Relaxed structures from a DFT study of a neutral Si atom on Ga's site in H-covered GaN(000-1)

They can include metastable forms and reference structures, such as a clean host or a free molecule. Learned potentials proposed many of the starting structures, and made any amorphous part.

A slab (Ga59H27N63Si), relaxed in r2SCAN+rVV10 with the first 45 atoms held:
150
Lattice="11.0051 0 0 -5.5026 9.5307 0 0 0 27.5" pbc="T T F"
H 3.243 0.852 6
H 8.646 2.382 6
H -0.883 3.12 6
H -2.26 4.028 6
H 3.143 5.559 6
H 4.619 6.297 6
H 3.243 7.205 6
H -2.359 8.736 6
H -0.883 9.474 6
N 3.668 0 6.337
N -1.834 3.177 6.337
N 3.668 6.354 6.337
H 9.171 0 6.707
H 0.917 1.588 6.707
H 6.42 1.588 6.707
H 3.668 3.177 6.707
H 0.917 4.765 6.707
H 6.42 4.765 6.707
H -1.834 6.354 6.707
H -4.585 7.942 6.707
H 0.917 7.942 6.707
Ga 3.668 0 8.277
Ga 9.171 0 8.277
Ga 0.917 1.588 8.277
Ga 6.42 1.588 8.277
Ga -1.834 3.177 8.277
Ga 3.668 3.177 8.277
Ga 0.917 4.765 8.277
Ga 6.42 4.765 8.277
Ga -1.834 6.354 8.277
Ga 3.668 6.354 8.277
Ga -4.585 7.942 8.277
Ga 0.917 7.942 8.277
N 1.834 0 8.915
N 7.337 0 8.915
N -0.917 1.588 8.915
N 4.586 1.588 8.915
N 1.834 3.177 8.915
N 7.337 3.177 8.915
N -0.917 4.765 8.915
N 4.585 4.765 8.915
N -3.668 6.354 8.915
N 1.834 6.354 8.915
N -0.917 7.942 8.915
N 4.585 7.942 8.915
Ga 1.835 3.178 10.849
Ga 7.336 0 10.85
Ga 4.584 1.586 10.863
Ga 10.086 1.591 10.861
Ga 7.339 3.177 10.862
Ga -0.918 4.762 10.863
Ga 4.584 4.768 10.862
Ga -3.669 6.354 10.85
Ga 1.837 6.354 10.862
Ga -0.918 7.945 10.862
Ga 4.585 7.94 10.863
Ga -3.665 9.53 10.86
N 3.666 0 11.515
N 9.172 0.001 11.507
N 0.917 1.587 11.504
N 6.419 1.589 11.506
N -1.834 3.175 11.514
N 3.668 3.177 11.507
N 0.918 4.765 11.508
N 6.419 4.764 11.506
N -1.833 6.354 11.504
N 3.668 6.353 11.511
N -4.585 7.945 11.509
N 0.916 7.941 11.506
Ga 0.918 1.587 13.44
Ga 6.423 1.59 13.448
Ga 3.671 3.176 13.448
Ga 0.917 4.769 13.45
Ga 6.421 4.764 13.449
Ga -1.836 6.357 13.444
Ga 0.918 7.94 13.449
Ga 3.668 9.529 13.447
Ga 3.667 0 13.456
Ga 9.168 3.179 13.455
Ga 3.665 6.352 13.453
Ga -4.585 7.943 13.451
N 1.83 0.008 14.117
N 7.338 0 14.097
N -0.909 1.587 14.105
N 4.587 1.589 14.094
N 1.831 3.17 14.103
N 7.337 3.177 14.107
N -0.918 4.769 14.092
N 4.586 4.764 14.099
N -3.668 6.355 14.098
N 1.834 6.354 14.107
N -0.918 7.942 14.1
N 4.585 7.942 14.094
Ga 4.599 1.58 16.029
Ga 10.071 1.597 16.032
Ga 1.834 3.196 16.031
Ga -0.917 4.765 16.028
Ga 4.595 4.776 16.039
Ga 7.328 6.348 16.039
Ga -0.908 7.946 16.04
Ga 4.586 7.926 16.029
Ga 1.819 9.528 16.038
Ga 7.331 3.178 16.058
Ga 1.835 6.359 16.058
Ga -3.661 9.516 16.055
N 3.675 0.002 16.692
N 6.417 1.58 16.701
N -1.824 3.179 16.685
N 3.668 3.172 16.685
N 0.909 4.757 16.685
N 6.416 4.772 16.709
N -1.836 6.355 16.699
N 3.676 6.351 16.701
N 0.913 7.948 16.709
N 6.414 7.936 16.692
N 3.671 9.528 16.685
N 0.908 1.604 16.785
Si 0.958 1.519 18.544
Ga 3.602 0.025 18.636
Ga 3.674 3.158 18.596
Ga 9.118 3.186 18.632
Ga 0.937 4.816 18.633
Ga -1.837 6.36 18.62
Ga -4.573 8.012 18.636
Ga 3.683 9.517 18.596
Ga 6.471 1.649 18.659
Ga 6.463 4.699 18.672
Ga 3.591 6.341 18.66
Ga 0.954 7.872 18.672
N 1.755 0.139 19.125
N -0.742 1.584 19.134
N 1.752 3.024 19.134
N 7.364 0.002 19.247
N 4.593 1.585 19.247
N 4.571 4.743 19.247
N -0.915 4.763 19.24
N -3.679 6.388 19.249
N 4.586 7.935 19.247
N -0.94 7.969 19.249
N 7.37 3.168 19.289
N 1.826 6.322 19.289
H -0.715 1.565 20.158
H 1.754 2.99 20.158
H 7.387 0.005 20.269
H 4.587 1.607 20.269
H 4.557 4.726 20.269
H -0.922 4.775 20.262
H -3.661 6.383 20.271
H -0.945 7.952 20.271
H 4.57 7.951 20.269

A slab (Ga59H27N63Si), relaxed in r2SCAN+rVV10 with the first 45 atoms held:
150
Lattice="11.0051 0 0 -5.5026 9.5307 0 0 0 27.5" pbc="T T F"
H 3.243 0.852 6
H 8.646 2.382 6
H -0.883 3.12 6
H -2.26 4.028 6
H 3.143 5.559 6
H 4.619 6.297 6
H 3.243 7.205 6
H -2.359 8.736 6
H -0.883 9.474 6
N 3.668 0 6.337
N -1.834 3.177 6.337
N 3.668 6.354 6.337
H 9.171 0 6.707
H 0.917 1.588 6.707
H 6.42 1.588 6.707
H 3.668 3.177 6.707
H 0.917 4.765 6.707
H 6.42 4.765 6.707
H -1.834 6.354 6.707
H -4.585 7.942 6.707
H 0.917 7.942 6.707
Ga 3.668 0 8.277
Ga 9.171 0 8.277
Ga 0.917 1.588 8.277
Ga 6.42 1.588 8.277
Ga -1.834 3.177 8.277
Ga 3.668 3.177 8.277
Ga 0.917 4.765 8.277
Ga 6.42 4.765 8.277
Ga -1.834 6.354 8.277
Ga 3.668 6.354 8.277
Ga -4.585 7.942 8.277
Ga 0.917 7.942 8.277
N 1.834 0 8.915
N 7.337 0 8.915
N -0.917 1.588 8.915
N 4.586 1.588 8.915
N 1.834 3.177 8.915
N 7.337 3.177 8.915
N -0.917 4.765 8.915
N 4.585 4.765 8.915
N -3.668 6.354 8.915
N 1.834 6.354 8.915
N -0.917 7.942 8.915
N 4.585 7.942 8.915
Ga 1.833 3.177 10.849
Ga 1.837 0 10.863
Ga 7.336 0 10.85
Ga -0.918 1.591 10.862
Ga 4.585 1.585 10.861
Ga 7.339 3.177 10.863
Ga -0.918 4.763 10.862
Ga 4.585 4.769 10.861
Ga -3.669 6.353 10.85
Ga 1.837 6.353 10.863
Ga -0.918 7.945 10.862
Ga 4.584 7.939 10.862
N 3.669 0.001 11.515
N 9.172 0 11.504
N 0.917 1.589 11.509
N 6.418 1.589 11.509
N -1.835 3.177 11.511
N 3.669 3.177 11.504
N 0.917 4.765 11.509
N 6.417 4.764 11.509
N -1.833 6.354 11.504
N 3.669 6.352 11.515
N -4.586 7.943 11.505
N 0.917 7.941 11.505
Ga 9.171 0 13.446
Ga 3.669 3.177 13.439
Ga -1.834 6.354 13.446
Ga -4.585 7.942 13.446
Ga 0.917 7.943 13.446
Ga 0.918 1.585 13.451
Ga 6.423 1.591 13.451
Ga -1.834 3.177 13.452
Ga 0.918 4.769 13.451
Ga 6.422 4.763 13.451
Ga 3.665 6.355 13.456
Ga -1.837 9.53 13.456
N 7.338 0 14.097
N -0.917 1.588 14.099
N 4.581 1.598 14.108
N 1.844 3.177 14.107
N 7.338 3.177 14.101
N -0.917 4.767 14.099
N 4.581 4.757 14.108
N -3.668 6.354 14.097
N 1.833 6.356 14.101
N -0.917 7.942 14.099
N 4.586 7.944 14.099
N -3.67 9.529 14.101
Ga -0.92 1.595 16.039
Ga 4.602 1.56 16.036
Ga 1.801 3.177 16.035
Ga 7.346 3.177 16.045
Ga -0.92 4.758 16.039
Ga 4.602 4.793 16.036
Ga 1.829 6.362 16.045
Ga 7.332 6.359 16.038
Ga -0.91 7.942 16.039
Ga 4.593 7.941 16.039
Ga -3.674 9.522 16.045
Ga 1.83 9.524 16.038
N 3.673 -0.001 16.686
N 9.17 -0.001 16.706
N 0.915 1.592 16.687
N 6.417 1.584 16.687
N -1.826 3.176 16.703
N 0.915 4.76 16.687
N 6.417 4.769 16.687
N -1.835 6.353 16.706
N 3.673 6.353 16.687
N 0.913 7.949 16.704
N 6.415 7.934 16.704
N 3.668 3.176 16.801
Si 3.669 3.176 18.53
Ga 3.576 0 18.631
Ga 9.171 0.001 18.63
Ga 0.964 1.509 18.632
Ga 6.467 1.669 18.631
Ga 6.466 4.686 18.632
Ga 0.964 4.847 18.632
Ga -1.834 6.354 18.63
Ga 3.576 6.355 18.632
Ga 9.105 3.177 18.665
Ga 0.951 7.885 18.665
Ga -4.552 8 18.665
N 4.502 1.734 19.14
N 2.003 3.177 19.14
N 4.502 4.62 19.14
N 7.314 0.021 19.245
N -0.888 1.6 19.245
N -0.888 4.756 19.245
N 7.314 6.335 19.245
N 4.58 7.913 19.245
N -0.922 7.973 19.245
N 1.835 0.001 19.296
N 7.337 3.178 19.296
N 1.835 6.354 19.297
H 4.488 1.758 20.164
H 2.031 3.176 20.164
H 4.489 4.595 20.164
H 7.331 0.03 20.267
H -0.888 1.58 20.267
H -0.889 4.776 20.267
H 7.331 6.325 20.267
H 4.563 7.923 20.267
H -0.94 7.963 20.267

A slab (Ga59H27N63Si), relaxed in r2SCAN+rVV10 with the first 45 atoms held:
150
Lattice="11.0051 0 0 -5.5026 9.5307 0 0 0 27.5" pbc="T T F"
H 3.243 0.852 6
H 8.646 2.382 6
H -0.883 3.12 6
H -2.26 4.028 6
H 3.143 5.559 6
H 4.619 6.297 6
H 3.243 7.205 6
H -2.359 8.736 6
H -0.883 9.474 6
N 3.668 0 6.337
N -1.834 3.177 6.337
N 3.668 6.354 6.337
H 9.171 0 6.707
H 0.917 1.588 6.707
H 6.42 1.588 6.707
H 3.668 3.177 6.707
H 0.917 4.765 6.707
H 6.42 4.765 6.707
H -1.834 6.354 6.707
H -4.585 7.942 6.707
H 0.917 7.942 6.707
Ga 3.668 0 8.277
Ga 9.171 0 8.277
Ga 0.917 1.588 8.277
Ga 6.42 1.588 8.277
Ga -1.834 3.177 8.277
Ga 3.668 3.177 8.277
Ga 0.917 4.765 8.277
Ga 6.42 4.765 8.277
Ga -1.834 6.354 8.277
Ga 3.668 6.354 8.277
Ga -4.585 7.942 8.277
Ga 0.917 7.942 8.277
N 1.834 0 8.915
N 7.337 0 8.915
N -0.917 1.588 8.915
N 4.586 1.588 8.915
N 1.834 3.177 8.915
N 7.337 3.177 8.915
N -0.917 4.765 8.915
N 4.585 4.765 8.915
N -3.668 6.354 8.915
N 1.834 6.354 8.915
N -0.917 7.942 8.915
N 4.585 7.942 8.915
Ga 7.336 0 10.849
Ga 1.834 3.177 10.846
Ga -3.669 6.354 10.849
Ga 1.837 0.002 10.863
Ga -0.917 1.592 10.864
Ga 4.582 1.586 10.864
Ga 7.338 3.177 10.86
Ga -0.917 4.761 10.864
Ga 4.582 4.767 10.864
Ga 1.837 6.351 10.864
Ga -0.917 7.943 10.86
Ga 4.585 7.941 10.86
N 9.173 0.002 11.501
N 0.922 1.597 11.526
N 6.417 1.59 11.503
N 3.657 3.177 11.523
N 9.17 3.177 11.507
N 0.922 4.756 11.526
N 6.417 4.764 11.503
N -1.832 6.351 11.501
N 3.668 6.355 11.507
N -4.585 7.945 11.503
N 0.918 7.939 11.503
N -1.834 9.529 11.507
Ga 9.17 0 13.442
Ga 6.423 1.591 13.444
Ga 9.163 3.177 13.446
Ga 6.423 4.764 13.445
Ga -1.835 6.354 13.442
Ga 3.668 6.36 13.445
Ga -4.584 7.943 13.446
Ga 0.919 7.942 13.446
Ga -1.835 9.525 13.445
Ga 0.915 1.579 13.465
Ga 3.675 3.177 13.461
Ga 0.916 4.774 13.466
N 1.836 0.003 14.101
N 7.338 0.001 14.091
N -0.915 1.591 14.091
N 4.582 1.589 14.088
N 7.335 3.178 14.098
N -0.916 4.764 14.091
N 4.582 4.766 14.088
N -3.667 6.354 14.091
N 1.836 6.352 14.101
N -0.917 7.94 14.087
N 4.586 7.946 14.087
N 1.837 3.178 14.247
Ga 1.852 0.008 16.047
Ga 7.327 0.002 16.033
Ga -0.914 1.616 16.025
Ga 4.574 1.567 16.019
Si 1.823 3.177 16.028
Ga 7.327 3.177 16.049
Ga -0.914 4.737 16.025
Ga 4.574 4.786 16.02
Ga 1.852 6.346 16.047
Ga 7.327 6.352 16.034
Ga -0.908 7.941 16.027
Ga 4.595 7.944 16.027
N 0.99 1.73 16.626
N 3.51 3.177 16.625
N 0.991 4.624 16.626
N 9.188 0.018 16.683
N 6.391 1.588 16.684
N -1.833 3.177 16.687
N 6.391 4.765 16.684
N -1.817 6.335 16.683
N 3.682 6.361 16.683
N 0.918 7.929 16.681
N -4.584 7.955 16.681
N -1.821 9.524 16.683
Ga 9.17 0.001 18.609
Ga 0.96 1.547 18.642
Ga 6.453 1.655 18.649
Ga 3.641 3.178 18.588
Ga 6.453 4.7 18.65
Ga 0.961 4.808 18.643
Ga -1.835 6.354 18.609
Ga 3.598 6.358 18.644
Ga 0.947 7.88 18.646
Ga -4.556 8.006 18.646
Ga -1.905 9.528 18.644
Ga 9.089 3.178 18.651
N 1.826 0.014 19.232
N 7.33 0 19.223
N -0.907 1.596 19.205
N 4.575 1.599 19.199
N 1.828 3.178 19.248
N -0.907 4.76 19.205
N 4.575 4.757 19.199
N 1.826 6.341 19.232
N 7.33 6.356 19.223
N -0.919 7.947 19.231
N 4.583 7.94 19.231
N 7.333 3.178 19.276
H 7.348 0.001 20.245
H -0.89 1.579 20.227
H 4.552 1.639 20.22
H 4.552 4.718 20.221
H -0.891 4.776 20.227
H -3.657 6.354 20.245
H 1.853 3.177 20.269
H -0.927 7.932 20.253
H 4.575 7.954 20.253

A slab (Ga59H27N63Si), relaxed in r2SCAN+rVV10 with the first 45 atoms held:
150
Lattice="11.0051 0 0 -5.5026 9.5307 0 0 0 27.5" pbc="T T F"
H 3.243 0.852 6
H 8.646 2.382 6
H -0.883 3.12 6
H -2.26 4.028 6
H 3.143 5.559 6
H 4.619 6.297 6
H 3.243 7.205 6
H -2.359 8.736 6
H -0.883 9.474 6
N 3.668 0 6.337
N -1.834 3.177 6.337
N 3.668 6.354 6.337
H 9.171 0 6.707
H 0.917 1.588 6.707
H 6.42 1.588 6.707
H 3.668 3.177 6.707
H 0.917 4.765 6.707
H 6.42 4.765 6.707
H -1.834 6.354 6.707
H -4.585 7.942 6.707
H 0.917 7.942 6.707
Ga 3.668 0 8.277
Ga 9.171 0 8.277
Ga 0.917 1.588 8.277
Ga 6.42 1.588 8.277
Ga -1.834 3.177 8.277
Ga 3.668 3.177 8.277
Ga 0.917 4.765 8.277
Ga 6.42 4.765 8.277
Ga -1.834 6.354 8.277
Ga 3.668 6.354 8.277
Ga -4.585 7.942 8.277
Ga 0.917 7.942 8.277
N 1.834 0 8.915
N 7.337 0 8.915
N -0.917 1.588 8.915
N 4.586 1.588 8.915
N 1.834 3.177 8.915
N 7.337 3.177 8.915
N -0.917 4.765 8.915
N 4.585 4.765 8.915
N -3.668 6.354 8.915
N 1.834 6.354 8.915
N -0.917 7.942 8.915
N 4.585 7.942 8.915
Ga 7.334 0 10.848
Ga 1.837 0 10.857
Ga -0.917 1.589 10.864
Ga 4.583 1.585 10.864
Ga 1.835 3.175 10.852
Ga 7.339 3.177 10.86
Ga -0.917 4.761 10.86
Ga 4.585 4.77 10.86
Ga -3.668 6.355 10.852
Ga 1.837 6.354 10.86
Ga -0.92 7.945 10.864
Ga 4.585 7.941 10.864
N 3.657 0 11.53
N 9.171 0 11.499
N 0.922 1.577 11.524
N 6.417 1.589 11.504
N -1.834 3.175 11.51
N 3.67 3.178 11.499
N 0.918 4.764 11.504
N 6.42 4.766 11.504
N -1.833 6.352 11.499
N 3.669 6.355 11.51
N 0.914 7.941 11.504
N -4.58 7.953 11.524
Ga 9.165 0 13.436
Ga 6.423 1.592 13.446
Ga 3.672 3.183 13.437
Ga 0.919 4.77 13.446
Ga 6.421 4.761 13.446
Ga -1.831 6.349 13.436
Ga 0.92 7.939 13.446
Ga 3.674 0.001 13.468
Ga 0.915 1.593 13.463
Ga 9.167 3.178 13.452
Ga 3.664 6.353 13.452
Ga 6.417 7.937 13.462
N 7.337 0.001 14.088
N -0.915 1.584 14.089
N 4.582 1.591 14.089
N 1.838 3.174 14.088
N 7.337 3.177 14.106
N -0.916 4.766 14.089
N 4.586 4.766 14.089
N -3.664 6.357 14.088
N 1.834 6.354 14.106
N -0.921 7.941 14.089
N 4.587 7.948 14.089
N 1.834 -0.001 14.251
Si 1.834 0 16.037
Ga 7.316 0 16.028
Ga 4.572 1.592 16.023
Ga 10.092 1.574 16.023
Ga 1.844 3.167 16.022
Ga -0.907 4.748 16.029
Ga 4.596 4.783 16.029
Ga -3.658 6.364 16.022
Ga -0.931 7.938 16.023
Ga 4.59 7.956 16.023
Ga 7.337 3.177 16.06
Ga 1.834 6.354 16.06
N 3.518 0 16.622
N 0.992 1.458 16.622
N -4.51 8.072 16.623
N 9.163 0 16.685
N 6.389 1.573 16.685
N -1.806 3.157 16.685
N 3.672 3.183 16.685
N 0.92 4.731 16.685
N 6.422 4.799 16.685
N -1.831 6.347 16.685
N 3.696 6.373 16.685
N 0.886 7.957 16.685
Ga 3.573 0.001 18.642
Ga 9.165 0.001 18.608
Ga 0.966 1.506 18.642
Ga 6.454 1.649 18.65
Ga 3.672 3.183 18.608
Ga 9.102 3.177 18.65
Ga 0.953 4.826 18.65
Ga -1.831 6.349 18.608
Ga 3.599 6.355 18.65
Ga 0.952 7.882 18.65
Ga -4.537 8.026 18.643
Ga 6.455 4.706 18.65
N 7.334 0.001 19.232
N -0.901 1.589 19.203
N 4.578 1.576 19.203
N 1.827 3.164 19.203
N -0.915 4.763 19.232
N 4.588 4.769 19.232
N -3.676 6.368 19.203
N 4.602 7.943 19.203
N -0.924 7.957 19.203
N 1.835 0.001 19.31
N 7.337 3.178 19.259
N 1.835 6.355 19.259
H -0.883 1.572 20.225
H 4.555 1.569 20.225
H 1.833 3.14 20.225
H -3.67 6.392 20.226
H -0.948 7.964 20.225
H 4.619 7.959 20.225
H 7.353 0.001 20.254
H -0.925 4.78 20.254
H 4.578 4.752 20.254

A slab (Ga59H27N63Si), relaxed in r2SCAN+rVV10 with the first 45 atoms held:
150
Lattice="11.0051 0 0 -5.5026 9.5307 0 0 0 27.5" pbc="T T F"
H 3.243 0.852 6
H 8.646 2.382 6
H -0.883 3.12 6
H -2.26 4.028 6
H 3.143 5.559 6
H 4.619 6.297 6
H 3.243 7.205 6
H -2.359 8.736 6
H -0.883 9.474 6
N 3.668 0 6.337
N -1.834 3.177 6.337
N 3.668 6.354 6.337
H 9.171 0 6.707
H 0.917 1.588 6.707
H 6.42 1.588 6.707
H 3.668 3.177 6.707
H 0.917 4.765 6.707
H 6.42 4.765 6.707
H -1.834 6.354 6.707
H -4.585 7.942 6.707
H 0.917 7.942 6.707
Ga 3.668 0 8.277
Ga 9.171 0 8.277
Ga 0.917 1.588 8.277
Ga 6.42 1.588 8.277
Ga -1.834 3.177 8.277
Ga 3.668 3.177 8.277
Ga 0.917 4.765 8.277
Ga 6.42 4.765 8.277
Ga -1.834 6.354 8.277
Ga 3.668 6.354 8.277
Ga -4.585 7.942 8.277
Ga 0.917 7.942 8.277
N 1.834 0 8.915
N 7.337 0 8.915
N -0.917 1.588 8.915
N 4.586 1.588 8.915
N 1.834 3.177 8.915
N 7.337 3.177 8.915
N -0.917 4.765 8.915
N 4.585 4.765 8.915
N -3.668 6.354 8.915
N 1.834 6.354 8.915
N -0.917 7.942 8.915
N 4.585 7.942 8.915
Ga 7.334 -0.001 10.849
Ga 7.337 6.352 10.849
Ga 4.59 1.586 10.857
Ga 10.078 1.591 10.868
Ga 1.839 3.185 10.856
Ga 7.337 3.178 10.861
Ga -0.921 4.767 10.857
Ga 4.586 4.769 10.861
Ga 1.837 6.356 10.86
Ga -0.916 7.943 10.861
Ga 4.582 7.935 10.856
Ga -3.661 9.523 10.868
N 3.665 0.003 11.503
N 9.176 0.001 11.495
N 6.42 1.589 11.498
N -1.83 3.176 11.503
N 3.666 3.174 11.495
N 0.916 4.762 11.497
N 6.419 4.764 11.503
N -1.834 6.355 11.496
N 3.667 6.353 11.504
N -4.587 7.948 11.497
N 0.917 7.941 11.503
N 0.917 1.588 11.648
Ga 3.664 0.022 13.441
Si 0.918 1.587 13.437
Ga 6.43 1.591 13.443
Ga -1.818 3.187 13.442
Ga 3.667 3.157 13.432
Ga 0.902 4.757 13.437
Ga 6.421 4.764 13.45
Ga 3.661 6.347 13.448
Ga -1.839 6.363 13.439
Ga 0.919 7.941 13.45
Ga 6.404 7.957 13.436
Ga 3.687 9.523 13.432
N 1.756 0.137 14.036
N -0.76 1.589 14.028
N 1.757 3.042 14.027
N 7.364 0.008 14.079
N 4.591 1.591 14.083
N 7.362 3.171 14.091
N 4.567 4.746 14.08
N -0.92 4.773 14.083
N 1.827 6.33 14.091
N -3.674 6.38 14.079
N 4.583 7.94 14.083
N -0.935 7.961 14.081
Ga 7.329 0.002 16.03
Ga -0.891 1.596 16.034
Ga 4.594 1.581 16.031
Ga 1.814 3.159 16.033
Ga -0.914 4.761 16.031
Ga 4.588 4.773 16.031
Ga 7.328 6.357 16.03
Ga 4.589 7.931 16.031
Ga -0.915 7.95 16.031
Ga 1.823 0.019 16.058
Ga 7.338 3.175 16.053
Ga 1.835 6.351 16.053
N 3.664 0.002 16.66
N 9.179 0.009 16.659
N 0.912 1.596 16.702
N 6.415 1.58 16.676
N -1.819 3.167 16.659
N 3.656 3.174 16.659
N 0.917 4.747 16.66
N 6.415 4.773 16.67
N -1.834 6.353 16.675
N 3.677 6.354 16.676
N -4.586 7.946 16.66
N 0.913 7.95 16.67
Ga 3.593 0 18.636
Ga 9.173 0.003 18.591
Ga 6.457 1.651 18.643
Ga 3.665 3.177 18.591
Ga 9.101 3.174 18.635
Ga 6.457 4.703 18.639
Ga 0.955 4.825 18.635
Ga -1.834 6.354 18.601
Ga 3.596 6.354 18.642
Ga 0.954 7.879 18.639
Ga -4.547 8.008 18.636
Ga 0.954 1.526 18.672
N 7.337 0 19.213
N -0.918 1.591 19.225
N 4.585 1.587 19.209
N 1.834 3.18 19.225
N -0.914 4.761 19.209
N 4.587 4.765 19.212
N 7.332 6.356 19.213
N -0.915 7.948 19.213
N 4.588 7.942 19.209
N 7.341 3.178 19.254
N 1.833 6.352 19.255
N -3.665 9.527 19.269
H 4.569 1.603 20.23
H 10.057 1.575 20.246
H 1.862 3.197 20.246
H 4.576 4.742 20.234
H -0.92 4.771 20.231
H -3.659 6.36 20.234
H -0.926 7.938 20.234
H 4.582 7.965 20.23
H 1.86 9.528 20.234

A slab (Ga59H27N63Si), relaxed in r2SCAN+rVV10 with the first 45 atoms held:
150
Lattice="11.0051 0 0 -5.5026 9.5307 0 0 0 27.5" pbc="T T F"
H 3.243 0.852 6
H 8.646 2.382 6
H -0.883 3.12 6
H -2.26 4.028 6
H 3.143 5.559 6
H 4.619 6.297 6
H 3.243 7.205 6
H -2.359 8.736 6
H -0.883 9.474 6
N 3.668 0 6.337
N -1.834 3.177 6.337
N 3.668 6.354 6.337
H 9.171 0 6.707
H 0.917 1.588 6.707
H 6.42 1.588 6.707
H 3.668 3.177 6.707
H 0.917 4.765 6.707
H 6.42 4.765 6.707
H -1.834 6.354 6.707
H -4.585 7.942 6.707
H 0.917 7.942 6.707
Ga 3.668 0 8.277
Ga 9.171 0 8.277
Ga 0.917 1.588 8.277
Ga 6.42 1.588 8.277
Ga -1.834 3.177 8.277
Ga 3.668 3.177 8.277
Ga 0.917 4.765 8.277
Ga 6.42 4.765 8.277
Ga -1.834 6.354 8.277
Ga 3.668 6.354 8.277
Ga -4.585 7.942 8.277
Ga 0.917 7.942 8.277
N 1.834 0 8.915
N 7.337 0 8.915
N -0.917 1.588 8.915
N 4.586 1.588 8.915
N 1.834 3.177 8.915
N 7.337 3.177 8.915
N -0.917 4.765 8.915
N 4.585 4.765 8.915
N -3.668 6.354 8.915
N 1.834 6.354 8.915
N -0.917 7.942 8.915
N 4.585 7.942 8.915
Ga -3.668 6.355 10.849
Ga 1.835 9.529 10.849
Ga 4.588 1.578 10.868
Ga 10.084 1.59 10.861
Ga 1.823 3.176 10.856
Ga 7.344 3.176 10.856
Ga -0.921 4.763 10.861
Ga 4.588 4.776 10.869
Ga 1.833 6.358 10.856
Ga -0.919 7.942 10.861
Ga 4.584 7.941 10.861
Ga -3.669 9.526 10.856
N 3.666 0.004 11.503
N 9.171 -0.001 11.501
N 0.92 1.588 11.497
N 6.415 1.592 11.497
N -1.834 3.176 11.504
N 0.92 4.765 11.497
N 6.415 4.76 11.497
N 3.666 6.349 11.503
N -1.834 6.353 11.501
N 0.915 7.941 11.498
N 6.418 7.942 11.498
N 3.668 3.176 11.646
Ga 3.648 0.011 13.442
Ga 9.171 0 13.445
Ga 0.937 1.577 13.436
Ga 6.42 1.611 13.436
Ga -1.828 3.177 13.448
Si 3.668 3.177 13.434
Ga 6.419 4.742 13.436
Ga 0.936 4.777 13.436
Ga 3.648 6.343 13.441
Ga -1.835 6.354 13.445
Ga 0.913 7.948 13.442
Ga 6.416 7.937 13.443
N 4.507 1.726 14.029
N 1.991 3.178 14.027
N 4.506 4.629 14.028
N 7.32 0.019 14.079
N -0.893 1.594 14.08
N 7.341 3.177 14.092
N -0.893 4.761 14.08
N 7.32 6.336 14.078
N 1.83 6.359 14.092
N 4.578 7.919 14.08
N -0.925 7.966 14.08
N -3.672 9.526 14.092
Ga 7.324 0 16.029
Ga -0.911 1.598 16.03
Ga 4.578 1.599 16.034
Ga 1.847 3.176 16.032
Ga -0.911 4.755 16.031
Ga 4.578 4.753 16.033
Ga 7.324 6.352 16.029
Ga 4.59 7.931 16.031
Ga -0.913 7.952 16.03
Ga 7.34 3.176 16.053
Ga 1.831 6.357 16.053
Ga -3.672 9.527 16.053
N 3.679 0.011 16.659
N 9.17 -0.001 16.668
N 0.921 1.604 16.659
N 6.403 1.583 16.659
N -1.826 3.176 16.675
N 3.667 3.176 16.7
N 0.921 4.748 16.659
N 6.402 4.769 16.659
N 3.679 6.341 16.658
N -1.835 6.353 16.668
N 0.912 7.949 16.675
N 6.414 7.933 16.675
Ga 3.597 0.003 18.634
Ga 9.17 0 18.596
Ga 0.954 1.529 18.634
Ga 6.452 1.651 18.634
Ga 3.668 3.177 18.628
Ga 9.099 3.177 18.642
Ga 6.452 4.703 18.634
Ga 0.955 4.825 18.634
Ga -1.835 6.354 18.596
Ga 3.597 6.351 18.634
Ga 0.953 7.88 18.642
Ga -4.55 8.004 18.642
N 1.835 0.003 19.248
N 7.333 0.002 19.213
N -0.914 1.591 19.212
N 4.589 1.582 19.224
N 1.827 3.177 19.224
N 7.333 3.177 19.248
N -0.913 4.763 19.212
N 4.589 4.771 19.224
N 1.835 6.351 19.248
N 7.333 6.351 19.213
N -0.918 7.947 19.212
N 4.585 7.938 19.212
H 7.35 0.01 20.234
H 4.588 1.584 20.245
H 10.089 1.572 20.234
H 1.829 3.177 20.245
H -0.916 4.782 20.234
H 4.588 4.77 20.245
H -3.655 6.344 20.234
H -0.933 7.935 20.234
H 4.569 7.95 20.234
